Relaxed surfaces of Sn2TlSb (Pmmn)

Miller indices refer to the conventional cell with roughly a = 9.4 Å, b = 4.7 Å, c = 6.7 Å. A slab's termination, or an adsorbate's site, needn't be the most stable one. Unless it was free, the lattice is the bulk crystal's, which may come from another functional.

A (100) slab (4 Sb, 8 Sn and 4 Tl atoms), relaxed in r2SCAN+rVV10:
16
Lattice="4.6617 0 0 0 6.6218 0 0 0 32.9874" pbc="T T F"
Sn 1.165 1.025 8.945
Sb 3.496 5.777 8.97
Tl 1.165 3.912 10.233
Sn 1.165 0.843 11.939
Sn 3.496 5.889 11.905
Tl 3.496 4.074 14.099
Sb 1.165 2.4 14.284
Sn 3.496 5.828 16.368
Sn 1.165 0.794 16.62
Sb 3.496 4.221 18.704
Tl 1.165 2.547 18.888
Sn 3.496 5.779 21.049
Sn 1.165 0.732 21.082
Tl 3.496 2.71 22.755
Sb 1.165 0.844 24.017
Sn 3.496 5.597 24.043

A (001) slab (8 Sb, 16 Sn and 8 Tl atoms), relaxed in r2SCAN+rVV10 with the first 16 atoms held:
32
Lattice="9.337 0 0 0 9.3234 0 0 0 26.0809" pbc="T T F"
Sn 4.712 3.496 10.544
Sn 9.294 3.496 10.544
Sn 4.712 8.158 10.544
Sn 9.294 8.158 10.544
Sb 2.334 3.496 12.09
Sb 2.334 8.158 12.09
Tl 7.003 3.496 12.259
Tl 7.003 8.158 12.259
Tl 2.334 1.165 13.822
Tl 2.334 5.827 13.822
Sb 7.003 1.165 13.991
Sb 7.003 5.827 13.991
Sn 0.043 1.165 15.537
Sn 4.625 1.165 15.537
Sn 0.043 5.827 15.537
Sn 4.625 5.827 15.537
Sb 7.003 0.3 7.249
Sb 7.003 6.654 7.272
Tl 2.334 6.736 7.641
Tl 2.334 0.386 7.676
Sn 4.834 1.149 8.89
Sn 9.172 1.149 8.89
Sn 4.786 5.841 8.877
Sn 9.22 5.841 8.877
Sn 0.138 3.481 17.201
Sn 4.531 3.481 17.201
Sn 0.145 8.174 17.195
Sn 4.523 8.174 17.195
Tl 7.003 2.649 18.424
Tl 7.003 9 18.422
Sb 2.334 2.653 18.821
Sb 2.334 9.007 18.82

A (101) slab (6 Sb, 12 Sn and 6 Tl atoms), relaxed in r2SCAN+rVV10 with the first 10 atoms held:
24
Lattice="4.6617 0 0 0 11.4468 0 0 0 30.5303" pbc="T T F"
Tl 3.496 0.486 12.528
Sn 3.496 3.347 12.601
Sn 1.165 4.36 13.88
Tl 1.165 7.22 13.954
Sn 3.496 11.056 15.252
Sb 3.496 8.222 15.366
Sb 1.165 3.315 16.517
Sn 1.165 0.481 16.631
Tl 3.496 4.316 17.929
Sn 3.496 7.177 18.003
Sn 3.496 9.568 7.398
Sn 1.165 11.048 8.439
Tl 1.165 2.584 9.084
Sn 3.496 7.432 9.657
Sb 3.496 4.382 9.863
Sn 1.165 7.941 11.238
Sb 1.165 10.784 11.265
Sn 1.165 8.283 19.22
Tl 1.165 11.246 19.41
Sn 3.496 3.2 20.65
Sb 3.496 0.403 21.036
Sn 1.165 4.498 21.647
Sb 1.165 7.274 21.851
Tl 3.496 9.072 23.105
